Relaxed structures from a DFT study of these cases:
- (cyclopentadienyl)tris(dimethylamido)hafnium adsorbed on a full inhibitor layer of ethanol (bound by EtOH → C2H5O* + ½ H2; 4.7 per nm²) on bare Cu(111)
- the reaction HfCp(NMe2)3 → C11H22HfN3* + H* (by C-H scission; HfCp(NMe2)3 = (cyclopentadienyl)tris(dimethylamido)hafnium) at a full inhibitor layer of ethanol (bound by EtOH → C2H5O* + ½ H2; 4.7 per nm²) on bare Cu(111)
- the reaction [C2H5O]* + HfCp(NMe2)3 → NMe2* + [C2H5O]Hf(C5H5)(NMe2)2 (HfCp(NMe2)3 = (cyclopentadienyl)tris(dimethylamido)hafnium) at a full inhibitor layer of ethanol (bound by EtOH → C2H5O* + ½ H2; 4.7 per nm²) on bare Cu(111)
- the reaction HfCp(NMe2)3 → Hf(C5H5)(NMe2)2* + NMe2* (HfCp(NMe2)3 = (cyclopentadienyl)tris(dimethylamido)hafnium) at a full inhibitor layer of ethanol (bound by EtOH → C2H5O* + ½ H2; 4.7 per nm²) on bare Cu(111)
- (cyclopentadienyl)tris(dimethylamido)hafnium adsorbed on a full inhibitor layer of ethanol (bound by EtOH → C2H5O* + ½ H2; 4.7 per nm²), less one molecule per cell, on bare Cu(111)
- the reaction HfCp(NMe2)3 → Hf(C5H5)(NMe2)2* + NMe2* (HfCp(NMe2)3 = (cyclopentadienyl)tris(dimethylamido)hafnium) at a full inhibitor layer of ethanol (bound by EtOH → C2H5O* + ½ H2; 4.7 per nm²), less one molecule per cell, on bare Cu(111)
- the reaction [C2H5O]* + HfCp(NMe2)3 → NMe2* + [C2H5O]Hf(C5H5)(NMe2)2 (HfCp(NMe2)3 = (cyclopentadienyl)tris(dimethylamido)hafnium) at a full inhibitor layer of ethanol (bound by EtOH → C2H5O* + ½ H2; 4.7 per nm²), less one molecule per cell, on bare Cu(111)
- the reaction HfCp(NMe2)3 → C11H22HfN3* + H* (by C-H scission; HfCp(NMe2)3 = (cyclopentadienyl)tris(dimethylamido)hafnium) at a full inhibitor layer of ethanol (bound by EtOH → C2H5O* + ½ H2; 4.7 per nm²), less one molecule per cell, on bare Cu(111)

They can include metastable forms and reference structures, such as a clean host or a free molecule. Learned potentials proposed many of the starting structures, and made any amorphous part.

A slab (C14Cu108H35O7), relaxed in r2SCAN+rVV10 with the first 54 atoms held:
164
Lattice="13.0813 0 0 -6.5407 11.3288 0 0 0 25" pbc="T T F"
Cu 2.907 0 6
Cu 7.267 0 6
Cu 11.628 0 6
Cu 0.727 1.259 6
Cu 5.087 1.259 6
Cu 9.448 1.259 6
Cu -1.454 2.518 6
Cu 2.907 2.518 6
Cu 7.267 2.518 6
Cu 0.727 3.776 6
Cu 5.087 3.776 6
Cu 9.448 3.776 6
Cu -1.454 5.035 6
Cu 2.907 5.035 6
Cu 7.267 5.035 6
Cu -3.634 6.294 6
Cu 0.727 6.294 6
Cu 5.087 6.294 6
Cu -1.454 7.553 6
Cu 2.907 7.553 6
Cu 7.267 7.553 6
Cu -3.634 8.811 6
Cu 0.727 8.811 6
Cu 5.087 8.811 6
Cu -5.814 10.07 6
Cu -1.453 10.07 6
Cu 2.907 10.07 6
Cu 1.454 0 8.056
Cu 5.814 0 8.056
Cu 10.174 0 8.056
Cu -0.727 1.259 8.056
Cu 3.634 1.259 8.056
Cu 7.994 1.259 8.056
Cu 1.454 2.518 8.056
Cu 5.814 2.518 8.056
Cu 10.174 2.518 8.056
Cu -0.727 3.776 8.056
Cu 3.634 3.776 8.056
Cu 7.994 3.776 8.056
Cu -2.907 5.035 8.056
Cu 1.454 5.035 8.056
Cu 5.814 5.035 8.056
Cu -0.727 6.294 8.056
Cu 3.634 6.294 8.056
Cu 7.994 6.294 8.056
Cu -2.907 7.553 8.056
Cu 1.454 7.553 8.056
Cu 5.814 7.553 8.056
Cu -5.087 8.811 8.056
Cu -0.727 8.811 8.056
Cu 3.634 8.811 8.056
Cu -2.907 10.07 8.056
Cu 1.454 10.07 8.056
Cu 5.814 10.07 8.056
Cu 2.162 1.241 10.096
Cu 6.515 1.244 10.099
Cu 10.891 1.244 10.111
Cu -0.006 2.519 10.146
Cu 4.352 2.49 10.083
Cu 8.723 2.502 10.084
Cu 2.181 3.761 10.115
Cu 6.551 3.779 10.093
Cu 10.892 3.76 10.081
Cu 0.006 5.022 10.088
Cu 4.338 5.019 10.089
Cu 8.722 5.021 10.125
Cu -2.205 6.305 10.124
Cu 2.162 6.272 10.086
Cu 6.553 6.283 10.085
Cu -0.015 7.524 10.123
Cu 8.709 7.547 10.127
Cu 4.363 7.553 10.089
Cu -2.198 8.8 10.092
Cu 2.178 8.813 10.078
Cu -4.376 10.055 10.137
Cu -0.024 10.058 10.073
Cu 4.353 10.063 10.118
Cu -2.19 11.318 10.116
Cu 2.189 11.311 10.129
Cu 6.53 11.317 10.08
Cu 6.52 8.788 10.163
Cu 11.587 0.001 12.104
Cu 0.733 1.289 12.144
Cu 2.908 2.537 12.105
Cu 7.24 2.491 12.086
Cu 5.099 3.765 12.08
Cu 9.424 3.782 12.131
Cu -1.455 5.044 12.064
Cu 5.076 6.265 12.073
Cu 2.883 7.519 12.053
Cu 0.74 8.813 12.077
Cu -1.4 10.077 12.114
Cu -3.671 11.276 12.133
Cu 0.715 11.306 12.111
Cu 9.37 1.193 12.158
Cu 5.155 1.251 12.201
Cu -1.419 2.549 12.151
Cu 0.705 3.751 12.175
Cu 2.989 5.03 12.159
Cu 7.219 4.956 12.156
Cu -3.589 6.263 12.182
Cu 0.702 6.343 12.181
Cu -1.444 7.513 12.19
Cu 7.22 7.562 12.188
Cu 5.056 8.743 12.216
Cu -3.674 8.799 12.171
Cu 7.253 10.026 12.168
Cu 2.86 10.057 12.214
O 13.034 0.029 13.503
O 3.573 1.243 13.503
O 10.152 2.457 13.484
O 1.51 5.036 13.516
O 7.973 6.226 13.529
O -2.128 8.881 13.532
O 3.98 9.448 13.743
H 2.869 7.774 14.293
H 4.171 3.534 14.72
C 3.426 8.623 14.748
C 3.427 1.525 14.89
C 10.12 2.442 14.904
H 7.111 4.067 14.903
C 1.616 5.101 14.933
H 5.859 5.309 14.922
C 7.874 6.077 14.943
C -1.763 9.074 14.892
C 6.442 11.259 14.92
H 5.243 7.534 15.05
H -0.674 8.957 14.98
H 7.234 9.271 15.001
H 2.38 1.8 15.081
H 5.398 2.335 15.15
H -1.011 3.314 15.136
H -2.333 4.485 15.081
H 0.778 7.07 15.133
H -4.617 10.535 15.079
H 10.417 1.444 15.25
H 9.086 2.613 15.231
H 2.633 5.424 15.195
H -0.407 5.762 15.199
H -2 10.107 15.176
H 5.432 10.942 15.202
H 0.085 0.924 15.349
C 4.36 2.633 15.315
H 1.476 4.092 15.343
C 6.841 5.041 15.321
H 8.855 5.791 15.336
H 2.688 9.2 15.322
H 7.617 7.05 15.381
C -5.619 10.258 15.414
H 3.638 0.615 15.464
C 11.043 3.502 15.46
C 0.597 6.059 15.506
H -2.272 7.075 15.475
C 4.501 8.063 15.654
H -3.561 8.259 15.734
C -2.484 8.099 15.79
H 5.009 8.859 16.201
H 4.226 2.878 16.372
H 6.764 4.949 16.408
H 4.076 7.361 16.377
H -5.622 10.191 16.506
H 11.015 3.524 16.553
H 0.64 6.074 16.598
H -2.166 8.217 16.829

A slab (C14Cu108H35O7), relaxed in r2SCAN+rVV10 with the first 54 atoms held:
164
Lattice="13.0813 0 0 -6.5407 11.3288 0 0 0 25" pbc="T T F"
Cu 2.907 0 6
Cu 7.267 0 6
Cu 11.628 0 6
Cu 0.727 1.259 6
Cu 5.087 1.259 6
Cu 9.448 1.259 6
Cu -1.454 2.518 6
Cu 2.907 2.518 6
Cu 7.267 2.518 6
Cu 0.727 3.776 6
Cu 5.087 3.776 6
Cu 9.448 3.776 6
Cu -1.454 5.035 6
Cu 2.907 5.035 6
Cu 7.267 5.035 6
Cu -3.634 6.294 6
Cu 0.727 6.294 6
Cu 5.087 6.294 6
Cu -1.454 7.553 6
Cu 2.907 7.553 6
Cu 7.267 7.553 6
Cu -3.634 8.811 6
Cu 0.727 8.811 6
Cu 5.087 8.811 6
Cu -5.814 10.07 6
Cu -1.453 10.07 6
Cu 2.907 10.07 6
Cu 1.454 0 8.056
Cu 5.814 0 8.056
Cu 10.174 0 8.056
Cu -0.727 1.259 8.056
Cu 3.634 1.259 8.056
Cu 7.994 1.259 8.056
Cu 1.454 2.518 8.056
Cu 5.814 2.518 8.056
Cu 10.174 2.518 8.056
Cu -0.727 3.776 8.056
Cu 3.634 3.776 8.056
Cu 7.994 3.776 8.056
Cu -2.907 5.035 8.056
Cu 1.454 5.035 8.056
Cu 5.814 5.035 8.056
Cu -0.727 6.294 8.056
Cu 3.634 6.294 8.056
Cu 7.994 6.294 8.056
Cu -2.907 7.553 8.056
Cu 1.454 7.553 8.056
Cu 5.814 7.553 8.056
Cu -5.087 8.811 8.056
Cu -0.727 8.811 8.056
Cu 3.634 8.811 8.056
Cu -2.907 10.07 8.056
Cu 1.454 10.07 8.056
Cu 5.814 10.07 8.056
Cu 2.165 1.25 10.098
Cu 10.895 1.232 10.092
Cu 6.535 1.257 10.138
Cu -0.001 2.509 10.112
Cu 4.343 2.507 10.089
Cu 8.715 2.517 10.06
Cu -2.167 3.78 10.084
Cu 2.163 3.766 10.122
Cu 6.508 3.767 10.096
Cu -0.022 5.012 10.091
Cu 8.726 5.026 10.064
Cu -2.173 6.257 10.1
Cu 2.177 6.28 10.112
Cu 6.527 6.291 10.086
Cu -0.001 7.535 10.094
Cu 8.713 7.523 10.111
Cu 4.359 7.551 10.121
Cu -2.177 8.812 10.078
Cu 2.17 8.804 10.097
Cu -4.385 10.046 10.087
Cu -0.002 10.077 10.095
Cu 4.368 10.05 10.142
Cu -2.164 11.317 10.106
Cu 2.158 11.314 10.116
Cu 6.526 11.296 10.091
Cu 4.343 5.027 10.167
Cu 6.528 8.789 10.163
Cu 0.713 1.255 12.121
Cu 9.429 1.298 12.109
Cu 2.853 2.474 12.137
Cu 7.31 2.542 12.147
Cu 11.577 2.525 12.07
Cu 9.483 3.763 12.061
Cu 7.299 5 12.071
Cu 9.464 6.23 12.146
Cu 0.633 6.319 12.081
Cu -1.514 7.516 12.057
Cu 2.859 7.5 12.123
Cu -3.609 8.771 12.107
Cu 0.69 8.771 12.099
Cu 2.858 10.169 12.123
Cu -3.618 11.277 12.067
Cu 7.267 0.059 12.216
Cu 11.572 0.052 12.181
Cu 5.099 1.231 12.152
Cu 0.639 3.703 12.154
Cu 5.118 3.785 12.192
Cu 2.886 5.029 12.186
Cu 5.081 6.228 12.166
Cu 7.372 7.526 12.177
Cu 5.115 8.843 12.243
Cu -5.737 10.038 12.179
Cu -1.502 10.055 12.177
O 4.32 2.486 13.52
O 1.1 5.063 13.502
O 5.976 7.346 13.546
O 3.419 8.853 13.468
O 6.539 11.282 13.54
O -0.039 9.906 13.562
Cu 8.647 4.778 13.983
H -1.409 5.905 14.16
H -1.251 4.182 14.501
H 1.346 0.811 14.837
H 5.554 4.996 14.819
C -0.939 5.178 14.835
C 0.565 5.305 14.809
H -0.728 8.371 14.754
C 0.357 0.334 14.867
H 7.591 2.246 14.921
C 4.241 2.361 14.937
C 6.276 7.011 14.906
C 3.315 8.944 14.885
C -0.325 9.388 14.861
H 2.226 10.804 14.89
H 2.168 2.873 15.04
H 7.322 6.697 14.989
H -2.24 10.342 15.028
H 3.978 10.988 14.986
H 0.876 6.311 15.119
H -0.363 1.084 15.22
H 4.07 1.309 15.179
H 3.255 4.251 15.219
H 2.468 8.327 15.211
H 4.324 6.191 15.282
H 4.219 8.515 15.327
C 3.135 10.379 15.324
H 5.205 2.655 15.37
C 5.373 5.908 15.398
H 0.612 9.319 15.425
H -5.437 9.724 15.405
H 9.247 2.061 15.503
C 3.114 3.202 15.479
H 1.014 4.592 15.506
H 6.156 7.91 15.515
C -1.307 10.266 15.597
H -0.891 11.267 15.727
C 8.219 2.255 15.822
O 8.6 4.673 15.773
H -1.339 5.34 15.838
C 6.94 10.468 15.788
H 5.954 10.007 15.866
H 3.07 10.45 16.413
H 7.894 1.441 16.477
C 8.128 3.602 16.524
H 5.57 5.689 16.45
H 3.048 3.113 16.567
H -1.534 9.849 16.581
H 7.077 3.773 16.823
H -5.821 10.767 16.789
H 8.707 3.548 17.461

A slab (C25Cu108H58HfN3O7), relaxed in r2SCAN+rVV10 with the first 54 atoms held:
202
Lattice="13.0813 0 0 -6.5407 11.3288 0 0 0 30" pbc="T T F"
Cu 2.907 0 6
Cu 7.267 0 6
Cu 11.628 0 6
Cu 0.727 1.259 6
Cu 5.087 1.259 6
Cu 9.448 1.259 6
Cu -1.454 2.518 6
Cu 2.907 2.518 6
Cu 7.267 2.518 6
Cu 0.727 3.776 6
Cu 5.087 3.776 6
Cu 9.448 3.776 6
Cu -1.454 5.035 6
Cu 2.907 5.035 6
Cu 7.267 5.035 6
Cu -3.634 6.294 6
Cu 0.727 6.294 6
Cu 5.087 6.294 6
Cu -1.454 7.553 6
Cu 2.907 7.553 6
Cu 7.267 7.553 6
Cu -3.634 8.811 6
Cu 0.727 8.811 6
Cu 5.087 8.811 6
Cu -5.814 10.07 6
Cu -1.453 10.07 6
Cu 2.907 10.07 6
Cu 1.454 0 8.056
Cu 5.814 0 8.056
Cu 10.174 0 8.056
Cu -0.727 1.259 8.056
Cu 3.634 1.259 8.056
Cu 7.994 1.259 8.056
Cu 1.454 2.518 8.056
Cu 5.814 2.518 8.056
Cu 10.174 2.518 8.056
Cu -0.727 3.776 8.056
Cu 3.634 3.776 8.056
Cu 7.994 3.776 8.056
Cu -2.907 5.035 8.056
Cu 1.454 5.035 8.056
Cu 5.814 5.035 8.056
Cu -0.727 6.294 8.056
Cu 3.634 6.294 8.056
Cu 7.994 6.294 8.056
Cu -2.907 7.553 8.056
Cu 1.454 7.553 8.056
Cu 5.814 7.553 8.056
Cu -5.087 8.811 8.056
Cu -0.727 8.811 8.056
Cu 3.634 8.811 8.056
Cu -2.907 10.07 8.056
Cu 1.454 10.07 8.056
Cu 5.814 10.07 8.056
Cu 8.708 2.496 10.042
Cu 2.161 1.246 10.107
Cu 10.89 1.235 10.095
Cu 6.512 1.266 10.149
Cu -0.004 2.504 10.114
Cu 4.351 2.498 10.084
Cu -2.17 3.785 10.079
Cu 2.171 3.754 10.105
Cu 6.549 3.777 10.096
Cu -0.023 5.025 10.114
Cu 4.327 5.028 10.106
Cu 8.713 5.041 10.106
Cu -2.185 6.256 10.108
Cu 2.161 6.283 10.124
Cu 6.543 6.277 10.097
Cu 0.006 7.531 10.116
Cu 4.348 7.545 10.093
Cu 8.728 7.505 10.135
Cu -2.179 8.82 10.083
Cu 2.166 8.808 10.108
Cu 6.545 8.783 10.132
Cu -4.381 10.049 10.081
Cu -0.008 10.071 10.1
Cu 4.36 10.065 10.103
Cu -2.159 11.318 10.133
Cu 2.161 11.312 10.12
Cu 6.528 11.302 10.096
Cu 9.446 3.699 12.005
Cu -1.495 7.546 12.036
Cu 7.266 0.052 12.148
Cu 9.432 1.283 12.135
Cu 2.923 2.493 12.134
Cu 11.587 2.526 12.075
Cu 0.676 3.692 12.106
Cu 5.106 3.767 12.063
Cu 5.04 6.263 12.086
Cu 2.861 7.519 12.129
Cu -3.625 8.783 12.104
Cu 0.7 8.817 12.137
Cu 5.141 8.816 12.109
Cu 2.872 10.141 12.142
Cu -3.628 11.264 12.063
Cu 11.578 0.044 12.161
Cu 0.726 1.254 12.162
Cu 7.293 2.536 12.181
Cu 2.919 5.011 12.154
Cu 7.279 4.976 12.208
Cu -3.575 6.218 12.212
Cu 0.651 6.332 12.167
Cu 7.313 7.554 12.18
Cu -5.759 10.024 12.17
Cu -1.488 10.065 12.234
Cu 5.094 1.269 12.25
O 1.341 4.945 13.49
O 3.662 8.809 13.478
O 6.388 6.341 13.552
O 6.506 11.258 13.561
O -0.138 9.758 13.716
O 3.969 2.055 13.788
H -1.587 4.506 13.815
N -3.188 5.846 14.104
H -1.081 6.169 14.066
Cu 8.713 4.281 14.151
C -1.829 5.416 14.377
H 3.269 0.236 14.496
H -0.849 8.011 14.546
H 8.042 1.291 14.642
H 2.141 1.584 14.625
C 3.203 1.315 14.725
H 4.751 4.501 14.74
H 3.986 6.089 14.682
H 6.373 3.17 14.809
H 8.479 7.216 14.84
C 1.378 4.526 14.855
C 6.112 6.178 14.933
H -2.949 7.82 14.852
C -0.354 8.942 14.854
C 3.637 8.928 14.893
H 1.905 10.198 14.862
H 6.406 0.76 14.992
H 0.544 3.834 15.037
H 2.306 3.965 15.011
C -3.566 6.925 15.013
H 3.425 11.073 14.972
C 6.497 11.221 14.98
H 6.921 9.118 15.074
C 4.776 5.509 15.166
H -4.729 10.134 15.202
H 3.142 8.047 15.317
H 0.617 8.645 15.277
H 4.666 8.937 15.272
C 2.899 10.176 15.313
H 5.46 11.145 15.329
H 0.351 0.838 15.373
C 7.252 1.316 15.399
H -1.683 5.228 15.449
H 6.918 5.588 15.388
H 6.121 7.164 15.418
H -2.132 9.975 15.492
C -5.777 10.05 15.5
H 11.235 2.775 15.591
H 2.101 6.405 15.617
C 6.882 2.745 15.68
H 0.353 6.217 15.741
C 1.304 5.691 15.819
O 8.073 3.527 15.933
C -1.193 9.616 15.92
H -3.449 6.609 16.061
C 3.639 1.559 16.156
H 4.554 5.44 16.237
H 7.614 0.805 16.294
H 4.654 1.202 16.328
H 3.603 2.626 16.391
H 2.791 10.208 16.403
H -0.671 10.461 16.368
H 6.216 2.839 16.544
H 7.25 9.991 16.592
C 11.161 2.73 16.669
H -1.431 8.9 16.714
H 2.972 1.031 16.845
H 1.422 5.331 16.846
H 10.195 0.755 16.991
H -1.052 4.668 17.343
C 10.605 1.659 17.413
H 7.813 6.953 17.379
C -1.508 3.721 17.589
Hf 9.033 3.555 17.72
H 7.021 5.399 17.668
C 7.741 6.114 18.085
H -3.009 7.327 18.21
N 9.039 5.492 18.31
H 8.115 0.712 18.375
H 6.408 0.981 18.731
C 10.68 1.987 18.788
N 7.637 2.692 18.934
C -1.814 3.266 18.896
C -3.117 6.451 18.867
C 7.431 1.259 19.025
H -2.131 6.01 19.006
H 7.315 6.498 19.023
H 10.324 1.381 19.607
H 5.717 3.213 19.653
H -1.639 3.805 19.815
H -3.467 6.821 19.841
C 6.781 3.371 19.887
H 6.971 4.443 19.896
H 7.586 0.897 20.054
H 6.947 2.992 20.907

A slab (C14Cu108H35O7), relaxed in r2SCAN+rVV10 with the first 54 atoms held:
164
Lattice="13.0813 0 0 -6.5407 11.3288 0 0 0 25" pbc="T T F"
Cu 2.907 0 6
Cu 7.267 0 6
Cu 11.628 0 6
Cu 0.727 1.259 6
Cu 5.087 1.259 6
Cu 9.448 1.259 6
Cu -1.454 2.518 6
Cu 2.907 2.518 6
Cu 7.267 2.518 6
Cu 0.727 3.776 6
Cu 5.087 3.776 6
Cu 9.448 3.776 6
Cu -1.454 5.035 6
Cu 2.907 5.035 6
Cu 7.267 5.035 6
Cu -3.634 6.294 6
Cu 0.727 6.294 6
Cu 5.087 6.294 6
Cu -1.454 7.553 6
Cu 2.907 7.553 6
Cu 7.267 7.553 6
Cu -3.634 8.811 6
Cu 0.727 8.811 6
Cu 5.087 8.811 6
Cu -5.814 10.07 6
Cu -1.453 10.07 6
Cu 2.907 10.07 6
Cu 1.454 0 8.056
Cu 5.814 0 8.056
Cu 10.174 0 8.056
Cu -0.727 1.259 8.056
Cu 3.634 1.259 8.056
Cu 7.994 1.259 8.056
Cu 1.454 2.518 8.056
Cu 5.814 2.518 8.056
Cu 10.174 2.518 8.056
Cu -0.727 3.776 8.056
Cu 3.634 3.776 8.056
Cu 7.994 3.776 8.056
Cu -2.907 5.035 8.056
Cu 1.454 5.035 8.056
Cu 5.814 5.035 8.056
Cu -0.727 6.294 8.056
Cu 3.634 6.294 8.056
Cu 7.994 6.294 8.056
Cu -2.907 7.553 8.056
Cu 1.454 7.553 8.056
Cu 5.814 7.553 8.056
Cu -5.087 8.811 8.056
Cu -0.727 8.811 8.056
Cu 3.634 8.811 8.056
Cu -2.907 10.07 8.056
Cu 1.454 10.07 8.056
Cu 5.814 10.07 8.056
Cu 2.169 1.241 10.11
Cu 10.892 1.235 10.091
Cu 6.518 1.272 10.106
Cu -0.004 2.507 10.096
Cu 4.335 2.496 10.084
Cu 8.721 2.515 10.072
Cu -2.173 3.792 10.097
Cu 2.171 3.76 10.12
Cu 6.528 3.767 10.074
Cu -0.023 5.026 10.087
Cu 4.333 5.041 10.134
Cu 8.724 5.018 10.062
Cu -2.16 6.275 10.124
Cu 2.17 6.289 10.118
Cu 6.526 6.284 10.09
Cu -0.006 7.536 10.115
Cu 8.707 7.525 10.094
Cu 4.36 7.553 10.125
Cu -2.173 8.795 10.083
Cu 2.167 8.803 10.111
Cu -4.37 10.068 10.125
Cu -0.005 10.068 10.09
Cu -2.182 11.311 10.125
Cu 2.183 11.309 10.092
Cu 6.527 11.293 10.087
Cu 6.527 8.789 10.161
Cu 4.37 10.046 10.152
Cu 7.272 0.051 12.093
Cu 0.69 1.264 12.094
Cu 9.419 1.296 12.117
Cu 2.885 2.543 12.148
Cu 11.563 2.533 12.068
Cu 0.64 3.699 12.102
Cu 5.099 3.763 12.083
Cu 9.457 3.762 12.104
Cu 7.289 4.984 12.087
Cu 9.458 6.228 12.098
Cu 0.667 6.308 12.099
Cu -1.532 7.458 12.135
Cu 2.859 7.49 12.138
Cu -3.633 8.764 12.079
Cu 0.738 8.831 12.126
Cu -1.46 10.084 12.136
Cu 11.563 0.045 12.175
Cu 5.16 1.27 12.165
Cu 7.282 2.535 12.153
Cu 2.915 5.004 12.194
Cu 5.072 6.202 12.165
Cu 7.373 7.506 12.18
Cu -5.768 10.03 12.189
Cu 2.847 10.168 12.153
Cu -3.64 11.245 12.173
Cu 5.091 8.845 12.254
O 13.05 0.02 13.537
O 3.626 1.248 13.497
O 1.05 4.997 13.492
O 5.92 7.412 13.498
O -0.772 8.725 13.484
O 3.321 8.831 13.521
Cu 8.701 4.976 13.985
H -0.56 5.351 14.741
H 0.751 1.418 14.838
H 5.581 2.542 14.841
C 0.442 4.903 14.785
H -3.027 9.254 14.771
C 0.136 0.507 14.87
C 3.821 1.296 14.91
C 6.05 7.279 14.917
C -0.936 8.784 14.902
H 1.836 8.864 14.947
C 2.929 8.939 14.885
H 2.949 11.091 14.943
H 10.008 2.576 15.015
H 4.056 3.43 14.984
H 0.309 3.842 15.031
H 5.943 5.138 14.967
H -2.692 7.532 15.027
H 4.368 5.953 15.087
H 4.357 0.388 15.214
H 7.114 7.297 15.182
H -0.592 9.77 15.242
H 12.237 0.801 15.263
C 4.591 2.533 15.309
C -2.375 8.545 15.293
H -4.793 10.49 15.311
H 2.842 1.285 15.399
C 5.417 5.995 15.395
H -0.288 8.028 15.362
H 3.352 8.09 15.436
H 5.566 8.145 15.381
H 4.481 10.331 15.397
C 3.396 10.248 15.478
H 1.473 6.624 15.553
C -5.749 10.792 15.742
O 8.766 4.908 15.776
C 1.3 5.581 15.826
H 6.706 9.903 15.825
H 2.27 5.086 15.91
C 10.086 2.873 16.068
H 11.002 3.459 16.184
H 4.721 2.58 16.393
H 7.965 3.087 16.35
H -2.514 8.673 16.369
C 8.873 3.702 16.473
H 5.476 5.918 16.483
H 3.118 10.318 16.533
H 10.168 1.968 16.679
H -5.57 11.184 16.747
H 0.811 5.554 16.803
H 8.946 3.935 17.547

A slab (C14Cu108H35O7), relaxed in r2SCAN+rVV10 with the first 54 atoms held:
164
Lattice="13.0813 0 0 -6.5407 11.3288 0 0 0 25" pbc="T T F"
Cu 2.907 0 6
Cu 7.267 0 6
Cu 11.628 0 6
Cu 0.727 1.259 6
Cu 5.087 1.259 6
Cu 9.448 1.259 6
Cu -1.454 2.518 6
Cu 2.907 2.518 6
Cu 7.267 2.518 6
Cu 0.727 3.776 6
Cu 5.087 3.776 6
Cu 9.448 3.776 6
Cu -1.454 5.035 6
Cu 2.907 5.035 6
Cu 7.267 5.035 6
Cu -3.634 6.294 6
Cu 0.727 6.294 6
Cu 5.087 6.294 6
Cu -1.454 7.553 6
Cu 2.907 7.553 6
Cu 7.267 7.553 6
Cu -3.634 8.811 6
Cu 0.727 8.811 6
Cu 5.087 8.811 6
Cu -5.814 10.07 6
Cu -1.453 10.07 6
Cu 2.907 10.07 6
Cu 1.454 0 8.056
Cu 5.814 0 8.056
Cu 10.174 0 8.056
Cu -0.727 1.259 8.056
Cu 3.634 1.259 8.056
Cu 7.994 1.259 8.056
Cu 1.454 2.518 8.056
Cu 5.814 2.518 8.056
Cu 10.174 2.518 8.056
Cu -0.727 3.776 8.056
Cu 3.634 3.776 8.056
Cu 7.994 3.776 8.056
Cu -2.907 5.035 8.056
Cu 1.454 5.035 8.056
Cu 5.814 5.035 8.056
Cu -0.727 6.294 8.056
Cu 3.634 6.294 8.056
Cu 7.994 6.294 8.056
Cu -2.907 7.553 8.056
Cu 1.454 7.553 8.056
Cu 5.814 7.553 8.056
Cu -5.087 8.811 8.056
Cu -0.727 8.811 8.056
Cu 3.634 8.811 8.056
Cu -2.907 10.07 8.056
Cu 1.454 10.07 8.056
Cu 5.814 10.07 8.056
Cu 2.189 1.222 10.107
Cu 10.91 1.247 10.127
Cu 6.532 1.251 10.066
Cu -0.011 2.52 10.122
Cu 4.34 2.485 10.057
Cu 8.705 2.515 10.1
Cu 2.175 3.754 10.111
Cu 6.542 3.779 10.098
Cu 10.888 3.765 10.096
Cu -0.006 5.014 10.116
Cu 4.331 5.017 10.084
Cu 8.722 5.023 10.121
Cu -2.185 6.287 10.134
Cu 2.179 6.273 10.127
Cu 6.546 6.277 10.078
Cu -0.002 7.535 10.13
Cu 4.35 7.564 10.131
Cu 8.72 7.551 10.1
Cu -2.186 8.808 10.078
Cu 2.18 8.795 10.095
Cu 6.534 8.793 10.112
Cu -4.361 10.076 10.123
Cu -0.023 10.056 10.106
Cu 4.351 10.063 10.131
Cu -2.198 11.304 10.107
Cu 2.183 11.298 10.088
Cu 6.532 11.313 10.075
Cu 7.25 0.034 12.089
Cu 5.087 1.234 12.076
Cu 9.407 1.234 12.101
Cu 0.751 1.251 12.063
Cu 5.071 3.755 12.058
Cu -1.452 5.059 12.146
Cu -3.603 6.278 12.146
Cu 5.068 6.258 12.069
Cu 7.236 7.556 12.109
Cu -3.677 8.817 12.093
Cu 0.71 8.819 12.113
Cu -5.745 10.098 12.08
Cu -1.42 10.132 12.149
Cu 11.603 0.05 12.185
Cu 2.959 2.425 12.152
Cu 7.226 2.483 12.159
Cu 11.639 2.483 12.177
Cu 0.747 3.671 12.163
Cu 9.381 3.702 12.161
Cu 7.205 4.946 12.172
Cu 2.974 4.987 12.202
Cu 0.68 6.322 12.159
Cu 2.931 7.51 12.182
Cu -1.452 7.555 12.166
Cu 5.07 8.743 12.187
Cu 2.894 10.117 12.183
O 10.871 3.812 13.526
O 1.418 5.01 13.485
O 7.957 6.272 13.486
O 2.11 8.824 13.549
O -2.289 8.953 13.48
O 5.921 10.065 13.472
Cu 4.66 2.528 13.981
H 5.679 6.962 14.624
H 0.351 10.578 14.629
H 11.355 1.593 14.945
C 10.896 3.691 14.946
C 1.458 4.955 14.914
H 5.871 5.223 14.942
C 7.717 6.343 14.893
C -2.367 8.902 14.904
C 1.704 8.916 14.913
C 6.239 10.13 14.861
H 9.62 1.959 15.009
H 7.307 3.304 14.992
H 3.002 6.442 15.012
H -2.727 6.781 14.951
H -1.03 7.229 15.1
H 0.916 8.173 15.089
H 7.022 9.389 15.073
H 1.998 11.042 15.066
H 6.658 11.122 15.073
H 1.297 3.915 15.221
H 3.591 4.779 15.191
C 6.244 6.218 15.199
H -3.376 9.204 15.211
H -1.198 4.003 15.302
H 0.624 5.552 15.3
H 8.112 7.298 15.26
H -1.666 9.634 15.32
C 1.213 10.304 15.25
C 10.606 2.269 15.369
H 10.153 4.377 15.369
C 2.778 5.463 15.443
H 8.274 5.536 15.384
C -2.045 7.508 15.396
H 4.639 8.86 15.503
H 4.232 10.584 15.478
H 7.133 1.668 15.617
O 5.385 2.785 15.611
H 2.551 8.652 15.552
C 5.019 9.863 15.706
C 6.773 2.7 15.759
H 6.05 6.387 16.262
H 0.914 10.371 16.3
H 10.626 2.173 16.458
H 2.748 5.558 16.532
H -2.123 7.444 16.485
H 5.262 9.933 16.768
C 7.181 3.187 17.141
H 8.267 3.148 17.267
H 6.848 4.215 17.294
H 6.717 2.566 17.91
